Relaxed structures from a DFT study of the aqueous cleavage of the Ge-Si bond of Ge(SiH3)2(OH)-SiH3 (a cluster model of SiGe) by OH⁻; 3 further explicit waters

They can include metastable forms and fragments. Learned potentials proposed many of the starting structures.

The reactants' complex (1 Ge, 17 H, 5 O and 3 Si atoms, charge -1, singlet), relaxed in B3LYP-D4 in a continuum of water:
26
pbc="F F F"
O -0.193 -0.877 0.534
Ge 0.044 0.175 -0.899
Si 1.725 -0.827 -2.296
Si 0.755 2.351 -0.16
Si -2.058 0.331 -2.055
O 1.923 -0.875 2.041
O 0.558 1.004 3.623
O -1.778 0.266 2.246
O -1.132 -3.225 -0.135
H 1.114 -0.9 1.42
H 2.001 0.007 -3.497
H 1.295 -2.176 -2.755
H 2.997 -0.984 -1.538
H 0.968 3.254 -1.324
H 2.033 2.264 0.597
H -0.268 2.971 0.724
H -1.95 1.171 -3.279
H -3.092 0.933 -1.169
H -2.531 -1.022 -2.458
H 2.637 -0.504 1.503
H 1.146 0.391 3.127
H -0.32 0.842 3.209
H -2.209 0.992 1.772
H -1.19 -0.189 1.548
H -1.703 -3.059 -0.899
H -0.773 -2.311 0.118

The products' complex (1 Ge, 17 H, 5 O and 3 Si atoms, charge -1, singlet), relaxed in B3LYP-D4 in a continuum of water:
26
pbc="F F F"
O 0.588 -2.412 1.068
Ge 0.475 -0.926 -0.064
Si 2.484 -0.948 -1.398
Si -1.599 -1.417 -1.203
Si -0.802 2.658 -1.514
O 0.403 0.506 0.946
O 2.539 1.994 0.931
O -1.762 -2.099 2.584
O -1.817 0.685 2.236
H 1.386 -2.37 1.618
H 3.683 -0.983 -0.52
H 2.508 -2.149 -2.276
H 2.552 0.264 -2.256
H -1.44 -1.233 -2.67
H -2.681 -0.515 -0.731
H -2.004 -2.826 -0.953
H -1.328 3.538 -2.589
H -1.886 2.388 -0.541
H -0.342 1.389 -2.126
H 0.332 3.338 -0.847
H 3.198 1.511 1.45
H 1.713 1.404 0.947
H -1.856 -1.123 2.488
H -0.917 -2.295 2.121
H -0.941 0.652 1.704
H -2.486 0.97 1.595

An intermediate (1 Ge, 17 H, 5 O and 3 Si atoms, charge -1, singlet), relaxed in B3LYP-D4 in a continuum of water:
26
pbc="F F F"
O -0.044 -1.233 -1.169
Ge -0.949 -0.416 0.196
Si -2.462 1.077 -0.919
Si -1.702 -2.085 1.75
Si 0.613 3.371 -0.461
O 0.296 0.519 1.151
O 2.489 -0.959 1.698
O 1.277 0.545 -2.807
O 1.786 -2.944 -0.038
H 0.602 -1.897 -0.819
H -3.623 0.282 -1.402
H -1.803 1.72 -2.08
H -2.945 2.101 0.038
H -0.526 -2.741 2.373
H -2.526 -1.438 2.803
H -2.519 -3.099 1.037
H 1.678 4.418 -0.149
H 0.954 3.217 -1.947
H -0.557 4.329 -0.654
H 0.453 1.423 0.716
H 1.702 -0.37 1.541
H 2.452 -1.186 2.639
H 0.812 -0.094 -2.214
H 1.131 1.413 -2.389
H 2.079 -2.301 0.658
H 1.333 -3.651 0.447

An intermediate (1 Ge, 17 H, 5 O and 3 Si atoms, charge -1, singlet), relaxed in B3LYP-D4 in a continuum of water:
26
pbc="F F F"
O -0.994 2.102 -0.942
Ge -0.205 0.392 -0.221
Si -2.158 -0.882 -0.743
Si 1.689 0.286 -1.669
Si 0.036 1.3 1.972
O 0.632 -1.46 0.678
O -1.044 -2.541 2.412
O 0.878 3.984 -0.67
O 0.99 -3.554 -0.896
H -1.213 2.013 -1.882
H -2.687 -0.447 -2.066
H -1.924 -2.347 -0.801
H -3.222 -0.621 0.265
H 1.747 1.422 -2.63
H 1.67 -0.974 -2.461
H 2.947 0.296 -0.873
H -0.352 2.734 2.066
H 1.45 1.176 2.42
H -0.808 0.539 2.933
H 1.484 -1.285 1.105
H -0.396 -2.11 1.772
H -1.398 -1.806 2.933
H 0.155 3.3 -0.78
H 0.673 4.425 0.167
H 0.86 -2.741 -0.316
H 1.189 -3.198 -1.774
